Relaxed structures: amorphous Zr57Al27Y16 oxynitride with 10% N

A learned potential made each cell by melting and quenching, and DFT then relaxed it at 0 K.

A cell of the glass, with its volume free (Al10N6O57Y6Zr21), relaxed in r2SCAN+rVV10:
100
Lattice="10.7133 0 0 0 10.7133 0 0 0 10.7133" pbc="T T T"
Y 9.839 1.199 0.141
O 3.689 4.629 0.061
O 8.725 7.441 0.272
O 0.766 8.628 0.335
O 7.437 3.571 0.539
Zr 5.526 1.068 0.61
O 0.823 6.024 0.555
O 3.146 7.206 0.624
Zr 5.668 4.699 0.715
O 3.207 1.002 0.793
Zr 2.897 3.04 1.176
Al 0.046 4.444 1.294
O 9.283 10.088 1.359
O 4.937 2.905 1.491
O 5.874 6.49 1.61
Al 1.643 7.365 1.569
Y 4.707 8.387 1.648
N 10.105 2.654 1.831
Al 0.196 9.502 1.785
O 7.037 8.936 1.929
O 9.4 5.232 2.221
O 1.6 4.128 2.28
O 0.937 0.306 2.37
O 2.615 8.988 2.361
O 4.984 10.703 2.362
Y 8.654 7.297 2.533
O 7.036 1.738 2.62
Zr 8.328 3.476 2.558
O 0.06 7.978 2.687
O 6.549 4.451 2.815
Zr 3.015 0.133 2.936
Al 0.002 1.579 3.138
O 1.91 6.53 3.19
Zr 7.534 10.545 3.157
O 3.127 2.249 3.326
Al 5.8 6.017 3.382
Al 2.471 4.937 3.64
O 9.346 0.686 3.848
Y 5.264 2.873 3.795
N 4.308 5.034 3.915
O 5.086 7.612 4.012
O 7.355 6.543 4.205
O 8.591 8.952 4.236
Al 0.912 7.44 4.349
O 8.614 3.531 4.626
O 0.573 2.144 4.72
O 6.383 10.305 4.709
O 0.804 9.154 4.831
O 2.901 0.131 5.053
Zr 6.537 8.38 5.273
O 10.529 6.39 5.373
Zr 9.85 10.149 5.438
N 2.193 4.564 5.461
Al 9.826 2.7 5.582
Zr 2.512 2.44 5.664
O 2.347 7.368 5.695
O 4.505 2.593 5.835
Zr 4 6.08 5.781
Y 8.399 5.448 5.891
Zr 2.373 9.335 6.313
O 9.3 1.277 6.4
O 6.094 5.167 6.442
Al 0.837 5.347 6.419
O 10.28 3.994 6.723
O 7.689 7.341 6.721
N 5.032 7.993 6.79
O 8.394 9.723 6.76
O 0.642 10.028 7.129
N 2.199 2.422 7.707
Y 5.013 3.328 7.822
O 3.971 5.429 7.801
O 7.135 2.649 7.898
Al 8.496 8.424 7.917
Zr 8.056 0.784 7.962
O 6.236 10.675 7.979
Zr 6.171 6.425 8.093
O 3.261 10.293 8.109
O 1.093 5.402 8.267
O 10.048 7.724 8.343
O 8.334 5.591 8.423
Zr 5.016 9.242 8.508
O 2.138 7.981 8.593
Zr 0.519 3.436 8.675
O 9.47 2.161 8.908
O 7.084 8.241 8.991
Zr 0.621 9.234 9.055
O 9.111 9.965 9.209
Zr 2.718 1.19 9.292
Zr 8.075 3.804 9.349
O 6.1 4.74 9.402
O 4.804 7.278 9.435
Zr 2.978 6.346 9.51
O 4.657 1.915 9.594
O 0.921 0.357 9.838
Zr 10.016 6.349 9.88
N 9.971 4.321 10.199
O 1.597 2.838 10.327
O 7.46 0.744 10.592
O 5.455 9.739 10.6
Zr 7.673 9.306 10.697

A cell of the glass, with its volume free (Al10N6O57Y6Zr21), relaxed in r2SCAN+rVV10:
100
Lattice="10.7086 0 0 0 10.7086 0 0 0 10.7086" pbc="T T T"
O 5.323 3.276 0.063
O 0.442 9.432 0.497
Zr 3.539 2.821 0.66
Al 4.84 9.998 0.918
O 2.912 7.037 0.989
Zr 9.723 8.089 1.015
O 4.002 0.988 1.146
Zr 1.593 5.511 1.097
O 5.548 8.347 1.077
Y 6.928 1.647 1.228
Al 4.744 6.8 1.236
O 1.469 1.62 1.261
O 9.328 1.301 1.446
Al 9.227 4.759 1.43
O 6.244 5.749 1.583
O 7.924 3.735 1.96
O 0.055 4.028 1.979
O 2.967 4.209 2.098
O 9.298 6.346 2.191
O 8.725 9.351 2.228
Al 2.482 0.548 2.305
O 6.02 10.496 2.391
O 3.476 9.755 2.505
O 5.536 3.001 2.684
Al 6.531 4.465 2.717
Zr 10.454 2.066 2.883
Y 6.803 8.391 2.896
O 1.375 6.074 3.114
O 0.158 8.245 3.063
O 4.537 6.962 3.185
N 0.804 0.261 3.476
Y 2.439 8.124 3.543
Al 10.048 9.752 3.469
O 3.263 1.556 3.612
Zr 2.066 4.331 3.909
Zr 4.906 10.69 4.084
Zr 10.058 6.533 4.197
O 9.155 2.256 4.443
O 6.211 4.934 4.368
O 8.171 7.376 4.443
O 1.007 2.747 4.532
O 6.454 1.349 4.586
Zr 5.071 2.948 4.697
Al 4.681 6.165 4.791
O 3.743 4.575 4.859
O 8.955 9.953 4.862
O 8.981 4.858 4.959
N 5.918 9.215 5.064
O 3.205 9.81 5.142
Zr 2.058 0.88 5.287
O 0.801 5.167 5.36
O 3.147 7.127 5.447
O 0.293 7.703 5.605
Zr 8.13 0.856 5.66
O 4.12 1.524 5.841
Zr 10.167 3.58 5.956
Zr 7.516 8.218 6.213
Zr 7.216 5.044 6.312
N 5.647 6.647 6.332
O 5.978 3.363 6.462
Zr 4.418 8.795 6.625
O 0.843 10.335 6.555
O 9.815 1.54 6.784
Zr 1.769 6.377 6.904
Al 10.626 8.873 6.873
O 1.667 2.119 6.96
O 8.392 6.557 7.062
O 8.631 3.765 7.307
O 8.957 9.148 7.396
N 7.269 0.815 7.624
N 3.092 4.933 7.681
Al 0.557 0.945 7.771
Y 5.225 1.762 7.795
O 0.378 4.901 7.828
O 4.086 10.484 7.787
O 6.223 8.724 7.851
O 3.302 7.645 8.058
O 0.611 7.737 8.125
Zr 4.691 6.053 8.224
O 6.528 5.059 8.433
Zr 1.791 3.525 8.535
Zr 8.696 2.118 8.618
Y 9.569 6.349 8.852
Zr 7.452 9.79 9.116
O 1.407 10.609 9.061
Al 3.149 0.203 9.208
N 0.094 2.197 9.18
O 3.347 1.984 9.292
O 9.041 0.256 9.656
Y 1.941 8.314 9.944
O 7.57 2.79 10.067
O 8.55 8.136 10.079
O 4.916 6.05 10.238
O 6.21 0.003 10.44
O 2.146 4.161 10.413
Zr 6.677 4.728 10.395
O 3.546 9.688 10.38
O 8.735 5.169 10.497
Zr 0.043 0.726 10.667
O 0.376 6.7 10.687

A cell of the glass, with its volume free (Al11N7O59Y6Zr22), relaxed in r2SCAN+rVV10:
105
Lattice="10.9198 0 0 0 10.9198 0 0 0 10.9198" pbc="T T T"
N 7.025 2.746 0.025
Y 7.368 8.942 0.048
O 2.67 3.619 0.079
O 9.233 7.769 0.103
Zr 1.39 10.174 0.144
O 1.595 1.268 0.329
O 8.257 10.845 0.324
Al 0.911 4.247 0.364
Y 3.208 6.086 0.397
Al 4.091 8.972 0.452
N 5.016 4.904 0.618
O 5.483 10.068 0.568
N 10.197 5.054 0.652
O 1.111 7.966 0.728
O 6.648 7.226 1.233
O 4.72 1.979 1.605
Zr 8.649 6.429 1.647
O 2.984 10.146 1.673
O 9.172 2.261 1.793
O 3.983 7.76 1.78
O 0.266 10.418 1.891
Zr 2.444 2.16 2.003
Zr 9.269 0.13 2.128
Zr 7.039 2.856 2.123
N 0.982 3.503 2.076
O 1.955 5.875 2.165
O 8.555 9.079 2.248
Al 0.869 7.262 2.346
Zr 5.268 0.128 2.403
N 8.024 4.666 2.596
Zr 10.022 3.879 2.779
N 7.087 0.897 2.937
O 10.289 6.503 2.995
Zr 5.271 7.402 3.259
O 3.178 3.523 3.508
Al 1.811 4.69 3.524
O 1.553 1.262 3.609
O 5.969 9.31 3.565
Zr 1.898 10.175 3.575
O 1.146 8.32 3.716
O 7.371 7.025 3.766
O 3.971 0.236 3.991
O 6.126 3.303 3.955
O 5.198 5.61 4.231
Zr 8.094 8.939 4.187
O 9.257 10.828 4.162
Al 4.578 3.961 4.442
O 8.83 3.053 4.485
O 0.252 4.303 4.498
Zr 7.288 5.06 4.511
O 2.248 5.825 4.831
Zr 7.845 1.239 4.949
O 4.16 8.033 4.98
Y 0.11 6.743 5.397
O 9.348 8.296 5.618
Y 4.948 10.078 5.634
O 1.944 10.444 5.605
Y 2.448 1.739 5.709
O 8.97 5.54 5.734
O 7.287 10.071 5.815
Al 3.093 6.906 5.883
O 3.974 3.437 5.983
O 6.264 1.542 6.126
Zr 9.988 3.677 6.178
O 6.741 4.442 6.477
O 0.491 2.295 6.655
O 1.712 7.691 6.691
O 8.798 1.916 6.772
O 6.868 7.429 6.766
O 3.851 0.627 7.178
O 0.242 5.127 7.176
O 4.018 6.059 7.248
Zr 8.368 8.998 7.332
Al 4.023 4.254 7.512
Zr 6.898 2.75 7.597
O 4.221 9.141 7.621
Y 1.926 9.608 7.64
Zr 8.05 5.829 7.663
O 9.819 10.317 7.689
Zr 10.363 1.211 8.128
Zr 5.357 7.526 8.137
O 2.563 3.587 8.287
N 8.712 4.021 8.294
O 9.339 7.343 8.309
Al 1.127 4.552 8.534
O 5.268 3.609 8.598
O 1.318 0.751 8.778
O 6.798 9.11 8.795
Zr 4.649 0.029 8.877
O 6.49 0.967 8.921
O 6.477 6.119 9.028
O 0.587 9.084 9.434
O 9.198 1.706 9.657
Al 2.083 2.207 9.705
O 0.434 3.31 9.69
O 3.781 1.551 9.785
O 1.37 5.754 9.853
Zr 10.798 7.317 9.979
O 3.178 9.768 10.008
Al 7.64 1.183 10.245
O 4.689 7.558 10.222
Zr 8.961 3.797 10.364
Zr 4.941 3.138 10.642
Al 6.198 6.05 10.825
O 7.835 5.386 10.882

A cell of the glass, with its volume free (Al10N6O57Y6Zr21), relaxed in r2SCAN+rVV10:
100
Lattice="10.6845 0 0 0 10.6845 0 0 0 10.6845" pbc="T T T"
Zr 1.427 0.003 0.074
Zr 9.008 0.209 0.22
O 7.92 8.885 0.412
Zr 3.75 2.472 0.522
O 2.51 7.024 0.645
O 9.405 2.308 0.662
Zr 5.915 9.99 0.739
O 5.038 7.933 0.805
N 5.971 3.514 0.915
N 7.26 0.857 1.185
Zr 1.423 5.362 1.238
Zr 5.33 5.409 1.308
O 3.34 4.354 1.458
O 2.039 1.437 1.594
O 10.184 4.449 1.639
Al 3.49 8.34 1.604
O 10.465 0.132 1.749
O 1.932 9.355 1.742
O 4.212 10.136 1.76
O 7.051 6.312 1.927
Al 7.687 7.945 1.906
Zr 0.087 2.339 2.204
Zr 6.627 2.319 2.494
O 9.291 7.487 2.494
O 4.457 2.012 2.626
Zr 0.053 8.883 2.568
O 1.401 3.842 2.943
O 6.967 9.153 2.954
O 1.284 6.484 3.14
Zr 2.96 0.015 3.228
O 4.746 5.179 3.425
O 3.628 8.186 3.395
O 7.806 3.674 3.509
Zr 3.41 3.554 3.605
O 9.951 1.99 3.898
Y 8.193 5.863 3.865
O 9.714 9.614 4.101
Al 0.882 5.013 4.198
O 6.937 1.116 4.309
Al 2.273 7.465 4.334
O 1.435 9.115 4.253
O 2.329 1.627 4.407
Zr 7.793 10.053 4.636
O 4.323 10.518 4.693
Al 9.018 3.188 4.759
O 6.148 7.109 4.918
N 9.959 4.81 4.978
O 4.836 3.334 5.104
O 2.395 4.776 5.086
Zr 4.758 8.691 5.441
Zr 5.108 5.333 5.523
O 3.569 6.939 5.602
O 9.001 7.402 5.602
O 1.124 7.037 5.757
Y 5.375 1.446 5.875
O 7.196 5.109 5.899
Zr 10.653 9.085 5.993
Al 1.88 1.3 6.092
N 6.598 9.357 6.241
O 8.433 2.73 6.35
O 9.054 10.31 6.43
O 1.109 10.51 6.637
Al 2.479 5.939 6.734
Zr 10.246 6 6.735
Zr 7.279 7.232 6.722
O 0.808 2.407 6.913
O 3.373 1.469 7.069
O 3.75 4.706 7.234
O 4.063 9.265 7.276
Al 7.867 4.098 7.377
O 5.561 6.403 7.522
Y 9.74 1.317 7.635
O 1.085 5.091 7.615
O 5.873 0.881 7.893
O 8.588 5.766 7.956
N 10.521 7.958 8.037
O 6.311 3.747 8.062
Al 6.923 10 8.066
Y 2.233 3.275 8.306
O 2.762 6.931 8.265
O 7.62 8.309 8.437
Zr 3.986 0.164 8.605
Al 4.975 4.752 8.551
O 8.767 3.254 8.851
O 8.064 0.356 9.058
Y 4.634 7.682 9.162
O 5.658 9.586 9.381
O 4.145 3.396 9.46
Zr 1.387 7.62 9.466
O 10.635 0.756 9.644
Zr 9.2 7.676 9.586
O 2.58 1.338 9.69
Y 6.683 2.258 9.68
O 2.691 9.357 9.725
O 5.146 5.744 9.996
Zr 9.944 4.123 10.312
N 10.61 6.187 10.333
O 4.973 0.981 10.45
O 1.242 3.737 10.396
O 10.563 8.969 10.647

A cell of the glass, with its volume free (Al9N7O56Y6Zr22), relaxed in r2SCAN+rVV10:
100
Lattice="10.6103 0 0 0 10.6103 0 0 0 10.6103" pbc="T T T"
O 3.471 3.38 0.001
O 4.912 6.841 0
O 7.458 0.445 0.101
O 1.027 2.268 0.433
Zr 1.429 4.319 0.447
N 10.118 5.307 0.439
O 10.311 0.067 0.661
Zr 3.062 7.065 0.675
Y 7.96 3.824 0.766
Al 8.71 9.986 0.765
O 2.28 10.241 0.752
Y 6.799 7.517 0.864
O 0.966 7.884 0.956
O 5.165 9.223 1.389
Zr 5.925 0.517 1.606
Al 0.106 1.478 1.683
N 4.033 1.486 1.765
Zr 4.585 3.557 1.834
O 6.108 4.936 1.845
O 3.163 5.167 1.769
O 9.235 2.235 2.076
Zr 1.517 9.274 2.308
O 7.842 9.762 2.294
O 6.605 2.352 2.381
Zr 10.156 5.857 2.446
O 0.892 4.345 2.566
O 3.085 7.834 2.553
O 1.288 0.91 2.82
O 8.502 4.603 2.853
O 8.57 7.172 3.015
O 6.002 7.331 3.018
Zr 4.66 8.723 3.381
Al 8.723 8.867 3.531
O 10.404 9.465 3.472
O 5.305 0.038 3.639
O 0.956 6.887 3.634
Zr 3.366 1.202 3.747
Zr 6.868 5.62 3.654
O 3.724 3.257 3.778
Zr 8.26 2.592 3.891
Y 2.503 5.285 4.011
N 2.515 9.751 4.259
Al 0.673 0.314 4.41
O 9.895 1.426 4.644
O 4.788 5.479 4.664
O 6.719 3.789 4.847
O 1.712 1.634 5.217
O 7.511 1.08 5.258
Zr 1.334 8.217 5.321
O 8.338 9.073 5.264
N 9.323 3.873 5.356
O 5.418 8.604 5.386
O 4.424 1.279 5.576
Al 0.277 2.76 5.609
O 7.348 6.359 5.613
O 2.889 6.919 5.741
O 10.22 6.953 5.874
O 0.283 10.025 5.931
Zr 5.909 10.544 5.912
Y 4.693 3.421 6.063
N 1.32 4.294 6.062
Al 8.566 7.536 6.15
Al 10.345 5.205 6.244
Zr 5.083 6.739 6.204
Zr 9.124 0.28 6.44
Zr 7.717 4.251 6.683
Y 2.575 0.396 6.939
O 10.305 1.898 7.133
O 2.007 8.792 7.173
O 5.922 5.128 7.283
O 6.558 2.642 7.379
O 4.605 10.197 7.508
O 3.236 2.437 7.643
O 7.321 10.532 7.64
Al 2.161 3.83 7.662
O 3.437 5.072 7.686
O 9.243 5.22 7.695
O 8.352 7.837 7.816
O 4.562 7.405 8.011
Zr 2.448 7.007 8.11
O 9.65 10.349 8.541
O 0.465 7.363 8.77
Al 8.114 9.235 8.836
O 1.618 0.503 9.026
O 0.979 3.555 8.953
Zr 6.717 1.65 9.139
Zr 10.498 1.788 9.145
Zr 4.695 9.125 9.219
Y 5.121 5.074 9.351
O 8.619 2.482 9.516
Zr 9.289 6.517 9.454
O 6.561 8.761 9.607
N 2.792 8.397 9.664
Zr 0.775 9.158 9.811
O 2.341 5.757 9.906
O 4.934 0.611 9.956
O 7.441 5.74 10.095
O 6.06 3.179 10.263
N 8.982 8.433 10.411
Zr 3.062 1.357 10.488

A cell of the glass, with its volume free (Al10N6O57Y6Zr21), relaxed in r2SCAN+rVV10:
100
Lattice="10.6001 0 0 0 10.6001 0 0 0 10.6001" pbc="T T T"
Y 3.99 8.418 0.036
O 2.114 7.004 0.056
O 5.964 7.379 0.159
O 6.823 4.671 0.374
Y 8.048 9.128 0.527
O 8.422 0.755 0.639
O 10.178 8.532 0.648
Zr 8.859 5.487 0.788
Zr 4.928 0.904 1.009
O 3.844 5.242 1.033
O 3.499 10.127 1.396
O 1.222 0.55 1.499
Y 1.988 2.806 1.699
O 0.038 6.119 1.729
O 6.797 2.627 1.826
O 7.964 7.19 1.838
O 4.143 2.667 1.945
Al 6.061 7.519 1.857
Zr 5.417 4.226 2.009
O 6.349 9.284 2.026
Zr 2.331 6.329 2.061
O 4.105 7.699 2.196
O 10.526 2.907 2.372
Al 10.166 7.9 2.384
Y 9.865 0.81 2.469
O 1.331 8.304 2.643
N 8.408 4.767 2.756
O 5.278 0.763 3.039
O 1.857 4.588 3.043
O 5.861 6.196 3.04
O 9.081 9.332 3.023
Zr 2.395 9.997 3.109
Zr 10.429 4.614 3.537
O 8.06 1.133 3.69
O 2.558 1.381 3.745
Zr 6.796 10.196 3.77
Zr 7.646 3.114 3.894
Zr 7.826 6.51 3.957
O 9.758 7.037 3.968
N 5.527 3.693 4.105
O 2.795 6.554 4.127
O 0.59 0.024 4.317
Zr 4.569 7.443 4.323
Zr 4.363 2.075 4.477
O 6.627 8.224 4.575
O 3.853 9.374 4.579
O 9.589 3.238 4.732
O 5.714 0.527 5.35
O 7.56 5.083 5.271
Y 9.843 9.038 5.313
O 2.541 3.22 5.426
Zr 2.463 5.198 5.629
O 0.423 5.301 5.618
Zr 1.303 1.478 5.756
O 7.328 2.723 6.017
N 4.657 6.096 5.994
O 1.11 7.971 6.064
O 8.285 0.004 6.322
Al 4.403 10.263 6.298
Zr 5.859 4.346 6.386
O 4.833 2.584 6.596
N 2.816 0.531 6.689
Al 6.922 1.141 6.7
Y 9.077 4.123 6.693
O 9.189 7.216 6.774
O 0.264 10.345 6.936
O 3.925 8.756 7.147
O 10.509 2.368 7.201
Al 0.334 6.545 7.169
Al 4.758 7.263 7.391
Zr 1.843 9.18 7.423
O 2.179 5.979 7.511
O 5.646 0.194 7.659
O 7.192 4.981 7.819
O 6.403 7.82 7.952
Zr 9.363 0.428 8.162
O 10.436 5.024 8.206
Al 8.305 7.652 8.222
O 7.883 1.778 8.409
O 2.345 3.332 8.364
Zr 4.14 2.338 8.532
O 0.441 7.817 8.499
Al 6.411 9.575 8.657
N 4.739 4.298 8.768
N 8.254 9.408 8.881
O 4.258 6.817 9.006
Zr 0.393 3.292 9.091
Zr 2.914 5.178 9.336
Zr 6.182 5.782 9.417
O 0.299 1.161 9.55
O 8.295 6.628 9.693
O 1.984 9.464 9.652
O 5.664 2.05 10.025
Al 0.841 8.1 10.142
O 5.571 9.928 10.162
O 3.133 1.462 10.266
Al 1.695 0.442 10.405
O 9.256 3.685 10.353
Zr 7.616 2.443 10.506
O 1.519 4.158 10.587
